Relaxed surfaces of GdKO2 (R-3m)

Miller indices refer to the conventional cell with roughly a = 3.5 Å, c = 18.6 Å. A slab's termination, or an adsorbate's site, needn't be the most stable one. Unless it was free, the lattice is the bulk crystal's, which may come from another functional.

A (10-14) slab (10 Gd, 10 K and 20 O atoms), relaxed in r2SCAN:
40
Lattice="7.0344 0 0 3.5172 7.4185 0 0 0 26.1718" pbc="T T F"
K 3.515 3.705 7.793
K 7.032 3.705 7.793
O 5.274 5.928 7.935
O 8.792 5.928 7.935
Gd 3.517 7.344 8.117
Gd 7.034 7.344 8.117
O 1.757 1.518 8.213
O 5.274 1.518 8.213
O 3.517 0.137 10.32
O 7.034 0.137 10.32
Gd 1.758 1.722 10.507
Gd 5.275 1.722 10.507
K 5.275 5.361 10.56
K 8.793 5.361 10.56
O 3.516 3.218 10.739
O 7.033 3.218 10.739
O 1.759 1.805 12.863
O 5.276 1.805 12.863
Gd 3.517 3.335 13.086
Gd 7.034 3.335 13.086
K 3.517 7.044 13.086
K 7.034 7.044 13.086
O 5.275 4.865 13.309
O 8.793 4.865 13.309
O 3.518 3.452 15.432
O 7.035 3.452 15.432
K 1.759 1.309 15.612
K 5.276 1.309 15.612
Gd 5.276 4.949 15.665
Gd 8.794 4.949 15.665
O 3.517 6.533 15.852
O 7.034 6.533 15.852
O 5.278 5.152 17.959
O 8.795 5.152 17.959
Gd 3.518 6.745 18.055
Gd 7.035 6.745 18.055
O 1.76 0.742 18.236
O 5.277 0.742 18.236
K 3.52 2.965 18.379
K 7.037 2.965 18.379

A (0001) slab (6 Gd, 6 K and 12 O atoms), relaxed in r2SCAN:
24
Lattice="3.5172 0 0 0 6.0919 0 0 0 34.1841" pbc="T T F"
K 1.759 3.192 8.088
O 0 2.13 9.649
O 1.759 5.007 9.808
Gd 1.759 0.991 10.786
Gd 0 4.069 10.984
O 0 0.051 12.017
O 1.759 2.997 12.091
K 0 2.004 13.971
K 1.759 5.099 14.006
O 1.759 1.013 15.924
O 0 4.065 15.917
Gd 0 0 17.092
Gd 1.759 3.046 17.092
O 0 2.027 18.267
O 1.759 5.079 18.26
K 1.759 0.993 20.178
K 0 4.088 20.213
O 1.759 3.094 22.093
O 0 6.041 22.167
Gd 0 2.023 23.2
Gd 1.759 5.101 23.398
O 1.759 1.085 24.376
O 0 3.962 24.535
K 1.759 2.9 26.096

A (10-17) slab (12 Gd, 12 K and 24 O atoms), relaxed in r2SCAN:
48
Lattice="7.0344 0 0 -1.7586 9.4368 0 0 0 27.5828" pbc="T T F"
K 0.001 5.116 7.668
O 5.357 3.448 8.619
O 1.678 3.45 8.62
Gd 3.518 2.008 8.913
Gd 0.002 1.898 9.037
O 1.799 0.517 9.172
O 5.237 0.53 9.192
K 1.789 7.939 9.704
K 5.234 7.897 9.716
O -0.005 5.884 10.462
O 3.522 5.893 10.596
Gd 1.77 4.384 10.723
Gd 5.267 4.376 10.728
O 3.515 2.812 10.976
O 0.003 2.79 11.059
K 1.781 0.752 11.865
K 5.254 0.759 11.876
O 1.756 8.16 12.571
O 5.278 8.174 12.594
Gd 0 6.64 12.757
Gd 3.517 6.637 12.772
O 1.749 5.099 12.961
O 5.285 5.098 12.962
K 0 3.05 13.791
K 3.517 3.05 13.791
O 1.749 1.002 14.621
O 5.285 1 14.622
Gd 1.759 8.9 14.811
Gd 5.276 8.897 14.826
O -0.002 7.363 14.988
O 3.52 7.377 15.011
K 1.78 5.34 15.706
K 5.253 5.348 15.717
O -0.003 3.31 16.524
O 3.52 3.288 16.607
Gd 1.768 1.724 16.855
Gd 5.265 1.716 16.86
O 3.512 0.207 16.987
O 0.005 0.216 17.121
K 0.042 7.639 17.866
K 3.487 7.597 17.878
O 1.798 5.569 18.39
O 5.236 5.583 18.41
Gd -0.002 4.202 18.546
Gd 3.517 4.091 18.67
O 5.356 2.65 18.962
O 1.677 2.652 18.963
K -0.001 0.983 19.915

A (10-11) slab (12 Gd, 12 K and 24 O atoms), relaxed in r2SCAN:
48
Lattice="6.5317 0 0 1.8939 6.7746 0 0 0 33.5962" pbc="T T F"
K 4.636 2.382 7.644
O 5.808 0.285 8.617
O 6.747 3.514 8.59
Gd 1.705 5.011 9.34
Gd 0.91 1.563 9.409
O 2.73 2.924 10.059
O 3.577 6.262 10.154
K 4.141 0.633 10.694
K 5.09 4.097 10.657
O 6.698 1.793 11.484
O 7.595 5.166 11.459
Gd 1.932 3.122 12.284
Gd 2.848 6.499 12.301
O 2.687 1.074 13.098
O 3.633 4.464 13.109
K 5.167 2.216 13.754
K 6.101 5.591 13.764
O 1.102 3.346 14.462
O 2.034 6.734 14.491
Gd 1.89 1.298 15.293
Gd 2.834 4.687 15.3
O 3.635 2.638 16.105
O 4.58 6.023 16.108
K 5.155 0.386 16.796
K 6.101 3.773 16.796
O 1.092 1.523 17.484
O 2.036 4.908 17.488
Gd 2.838 2.859 18.292
Gd 3.781 6.247 18.299
O 3.637 0.811 19.102
O 4.569 4.2 19.131
K 6.102 1.954 19.828
K 7.037 5.329 19.839
O 2.038 3.082 20.483
O 2.984 6.471 20.494
Gd 2.823 1.047 21.292
Gd 3.74 4.423 21.308
O 4.608 2.379 22.133
O 5.505 5.752 22.109
K 6.168 0.138 22.898
K 7.113 3.449 22.935
O 2.094 1.284 23.438
O 2.941 4.621 23.533
Gd 4.761 5.982 24.183
Gd 3.967 2.534 24.253
O 4.502 0.486 24.975
O 5.456 4.032 25.002
K 7.567 5.164 25.949
